Relaxed surfaces of Ti3InN (Cmcm)

Miller indices refer to the conventional cell with roughly a = 3.1 Å, b = 11.4 Å, c = 8.4 Å. A slab's termination, or an adsorbate's site, needn't be the most stable one. Unless it was free, the lattice is the bulk crystal's, which may come from another functional.

A (010) slab (12 In, 12 N and 36 Ti atoms), relaxed in r2SCAN with the first 28 atoms held:
60
Lattice="3.0984 0 0 0 17.0715 0 0 0 31.7097" pbc="T T F"
Ti 1.549 0.285 11.55
Ti 1.549 3.983 11.55
Ti 1.549 8.82 11.55
Ti 1.549 12.519 11.55
In 1.549 6.402 13.02
In 1.549 14.938 13.02
In 0 2.134 13.126
In 0 10.67 13.126
Ti 0 4.553 14.596
Ti 0 8.251 14.596
Ti 0 13.088 14.596
Ti 0 16.787 14.596
Ti 1.549 2.134 15.601
Ti 1.549 10.67 15.601
N 1.549 0 15.908
N 1.549 4.268 15.908
N 1.549 8.536 15.908
N 1.549 12.804 15.908
Ti 1.549 6.402 16.215
Ti 1.549 14.938 16.215
Ti 0 0.285 17.22
Ti 0 3.983 17.22
Ti 0 8.82 17.22
Ti 0 12.519 17.22
In 0 6.402 18.69
In 0 14.938 18.69
In 1.549 2.134 18.796
In 1.549 10.67 18.796
In 0 14.938 7.3
In 1.549 2.291 7.398
In 1.549 10.513 7.398
Ti 1.549 13.104 8.923
Ti 1.549 16.771 8.923
Ti 1.549 4.742 8.996
Ti 1.549 8.062 8.996
Ti 0 2.155 9.879
Ti 0 10.648 9.879
N 0 0.015 10.232
N 0 4.302 10.238
N 0 8.502 10.238
N 0 12.789 10.232
Ti 0 14.938 10.548
Ti 0 6.402 10.656
Ti 1.549 4.569 20.313
Ti 1.549 8.235 20.313
Ti 1.549 13.11 20.307
Ti 1.549 16.765 20.307
Ti 0 2.122 21.208
Ti 0 10.682 21.208
N 0 -0.002 21.629
N 0 4.245 21.62
N 0 8.559 21.62
N 0 12.805 21.629
Ti 0 6.402 21.986
Ti 0 14.938 21.952
Ti 1.549 0.466 22.834
Ti 1.549 12.337 22.834
Ti 1.549 3.825 22.867
Ti 1.549 8.979 22.867
In 1.549 6.402 24.435

A (010) slab (6 In, 6 N and 18 Ti atoms), relaxed in r2SCAN with the first 13 atoms held:
30
Lattice="3.0984 0 0 0 8.5357 0 0 0 30.24" pbc="T T F"
In 1.549 2.134 11.55
Ti 1.549 4.553 13.02
Ti 1.549 8.251 13.02
Ti 0 2.134 14.025
N 0 0 14.332
N 0 4.268 14.332
Ti 0 6.402 14.639
Ti 1.549 0.285 15.644
Ti 1.549 3.983 15.644
In 1.549 6.402 17.114
In 0 2.134 17.22
Ti 0 4.553 18.69
Ti 0 8.251 18.69
Ti 0 4.733 7.42
Ti 0 8.071 7.42
Ti 1.549 2.134 8.31
N 1.549 4.273 8.628
N 1.549 8.53 8.628
Ti 1.549 6.402 9.045
Ti 0 0.294 9.952
Ti 0 3.974 9.952
In 0 6.402 11.47
Ti 1.549 2.134 19.676
N 1.549 0.002 19.999
N 1.549 4.266 19.999
Ti 1.549 6.402 20.344
Ti 0 0.333 21.3
Ti 0 3.935 21.3
In 0 6.402 22.885
In 1.549 2.134 22.97

A (001) slab (4 In, 4 N and 12 Ti atoms), relaxed in r2SCAN with the first 10 atoms held:
20
Lattice="3.0984 0 0 1.5492 5.6699 0 0 0 29.9222" pbc="T T F"
In 3.098 2.888 11.618
Ti 1.549 5.363 11.618
Ti 1.549 1.312 13.467
N 0 0 13.752
Ti 3.098 4.358 14.036
Ti 3.098 0.307 15.886
In 1.549 2.782 15.886
Ti 3.098 4.358 17.735
N 0 0 18.02
Ti 1.549 1.312 18.304
In 1.549 2.796 7.124
Ti 3.098 0.309 7.523
Ti 3.098 4.312 9.181
N 1.549 5.637 9.533
Ti 1.549 1.309 9.733
In 3.098 2.877 20.152
Ti 1.549 5.389 20.173
Ti 1.549 1.303 22.007
N 1.549 5.662 22.388
Ti 3.098 4.35 22.485

A (011) slab (8 In, 8 N and 24 Ti atoms), relaxed in r2SCAN:
40
Lattice="3.0984 0 0 0 14.1933 0 0 0 27.9699" pbc="T T F"
Ti 0 13.067 7.565
Ti 1.549 10.859 7.874
Ti 0 3.302 8.608
In 1.549 0.963 8.689
In 1.549 8.152 8.728
N 1.549 4.583 8.915
N 0 11.624 8.981
Ti 0 5.807 9.443
Ti 1.549 12.548 9.962
Ti 0 10.082 10.388
Ti 1.549 3.541 10.845
Ti 0 1.065 11.197
Ti 1.549 7.824 11.627
N 1.549 1.934 12.239
In 0 5.496 12.286
N 0 9.031 12.256
In 0 12.653 12.371
Ti 1.549 10.245 12.812
Ti 0 2.823 13.271
Ti 1.549 0.459 13.824
Ti 0 7.997 14.146
Ti 1.549 5.634 14.699
Ti 0 12.405 15.158
In 1.549 9.997 15.599
In 1.549 2.961 15.684
N 0 6.523 15.731
N 1.549 13.619 15.714
Ti 0 0.633 16.343
Ti 1.549 7.392 16.773
Ti 0 4.916 17.125
Ti 1.549 12.568 17.582
Ti 0 10.102 18.007
Ti 1.549 2.65 18.527
N 1.549 11.026 18.989
N 0 3.873 19.055
In 0 0.305 19.242
In 0 7.494 19.281
Ti 1.549 5.154 19.362
Ti 0 11.791 20.096
Ti 1.549 9.583 20.405

A (130) slab (10 In, 10 N and 30 Ti atoms), relaxed in r2SCAN:
50
Lattice="7.3313 0 0 0 8.5357 0 0 0 25.4159" pbc="T T F"
In 2.209 6.402 7.26
Ti 7.298 4.586 7.75
Ti 7.298 8.218 7.75
N 5.382 0.024 7.89
N 5.382 4.243 7.89
Ti 5.052 6.402 7.875
In 1.253 2.134 8.09
Ti 3.436 0.313 8.318
Ti 5.644 2.134 8.312
Ti 3.436 3.954 8.318
In 0.293 6.402 9.802
Ti 5.414 4.547 10.015
Ti 5.414 8.256 10.015
Ti 3.189 6.402 10.091
N 3.397 0.015 10.327
N 3.397 4.253 10.327
Ti 3.702 2.134 10.478
Ti 1.399 0.327 10.604
Ti 1.399 3.941 10.604
In 6.576 2.134 10.922
In 5.623 6.402 12.179
Ti 3.419 4.536 12.333
Ti 3.419 8.268 12.333
Ti 1.221 6.402 12.526
N 1.439 0 12.708
N 1.439 4.268 12.708
Ti 1.656 2.134 12.89
Ti 6.79 0.268 13.083
Ti 6.79 4 13.083
In 4.586 2.134 13.237
In 3.633 6.402 14.494
Ti 1.478 4.595 14.812
Ti 1.478 8.209 14.812
Ti 6.507 6.402 14.938
N 6.812 4.283 15.089
N 6.812 8.521 15.089
Ti 7.02 2.134 15.325
Ti 4.795 0.279 15.401
Ti 4.795 3.988 15.401
In 2.585 2.134 15.614
Ti 6.773 4.581 17.098
Ti 4.564 6.402 17.104
Ti 6.773 8.222 17.098
In 1.624 6.402 17.326
Ti 5.157 2.134 17.541
N 4.826 4.292 17.526
N 4.826 8.511 17.526
Ti 2.911 0.318 17.666
Ti 2.911 3.95 17.666
In 0.668 2.134 18.156

A (021) slab (6 In, 6 N and 18 Ti atoms), relaxed in r2SCAN with the first 14 atoms held:
30
Lattice="3.0984 0 0 1.5492 10.2473 0 0 0 28.6933" pbc="T T F"
Ti 3.098 7.882 11.572
In 3.098 2.899 11.784
Ti 3.098 0.071 11.898
Ti 1.549 5.311 12.073
N 3.098 6.274 13.008
Ti 1.549 7.238 13.944
Ti 1.549 2.23 14.119
In 3.098 9.65 14.233
Ti 3.098 4.667 14.445
N 3.098 2.719 15.37
Ti 3.098 0.772 16.295
In 1.549 6.036 16.506
Ti 1.549 3.208 16.62
Ti 3.098 8.448 16.796
Ti 3.098 1.697 7.741
N 1.549 2.92 8.238
Ti 3.098 3.97 9.096
In 1.549 6.475 9.394
Ti 1.549 9.41 9.393
Ti 1.549 1.504 9.884
N 3.098 9.796 10.649
N 1.549 9.416 17.718
Ti 1.549 0.134 18.634
Ti 3.098 5.348 18.789
In 3.098 2.502 19.054
Ti 1.549 7.838 19.173
N 1.549 5.911 20.007
Ti 1.549 4.088 20.901
Ti 3.098 6.315 21.276
In 3.098 9.204 21.365

A (023) slab (10 In, 10 N and 30 Ti atoms), relaxed in r2SCAN with the first 21 atoms held:
50
Lattice="3.0984 0 0 1.5492 19.0312 0 0 0 28.4111" pbc="T T F"
N 1.549 3.153 11.663
In 1.549 18.741 12.322
Ti 3.098 9.453 12.436
Ti 3.098 4.199 12.505
Ti 3.098 13.902 12.6
N 1.549 15.203 12.934
Ti 3.098 16.503 13.268
Ti 1.549 1.922 13.432
Ti 1.549 7.176 13.363
In 1.549 11.665 13.546
N 3.098 8.221 14.206
In 1.549 4.778 14.865
Ti 1.549 9.266 15.048
Ti 1.549 14.52 14.979
Ti 1.549 18.97 15.143
N 1.549 1.239 15.477
Ti 3.098 2.54 15.811
Ti 3.098 12.244 15.906
Ti 3.098 6.989 15.975
In 3.098 16.732 16.089
N 1.549 13.289 16.749
Ti 1.549 18.468 7.587
In 1.549 1.806 8.243
Ti 3.098 16.265 8.283
N 1.549 17.213 9.201
In 3.098 13.73 9.66
Ti 1.549 4.282 10.002
Ti 3.098 18.321 9.973
Ti 1.549 8.856 10.29
N 3.098 10.182 10.369
Ti 1.549 11.475 10.695
Ti 3.098 2.095 10.768
In 3.098 6.554 10.848
Ti 1.549 15.945 10.897
In 3.098 9.81 17.349
Ti 1.549 0.528 17.507
Ti 3.098 14.33 17.636
Ti 1.549 5.012 17.701
N 3.098 6.302 18.066
Ti 1.549 7.63 18.315
Ti 1.549 17.193 18.428
Ti 1.549 11.97 18.456
In 3.098 2.76 18.728
N 3.098 18.311 19.19
Ti 3.098 0.241 20.113
Ti 3.098 9.922 20.112
In 1.549 14.812 20.121
N 1.549 11.144 20.538
Ti 3.098 12.489 20.636
Ti 3.098 17.125 20.834
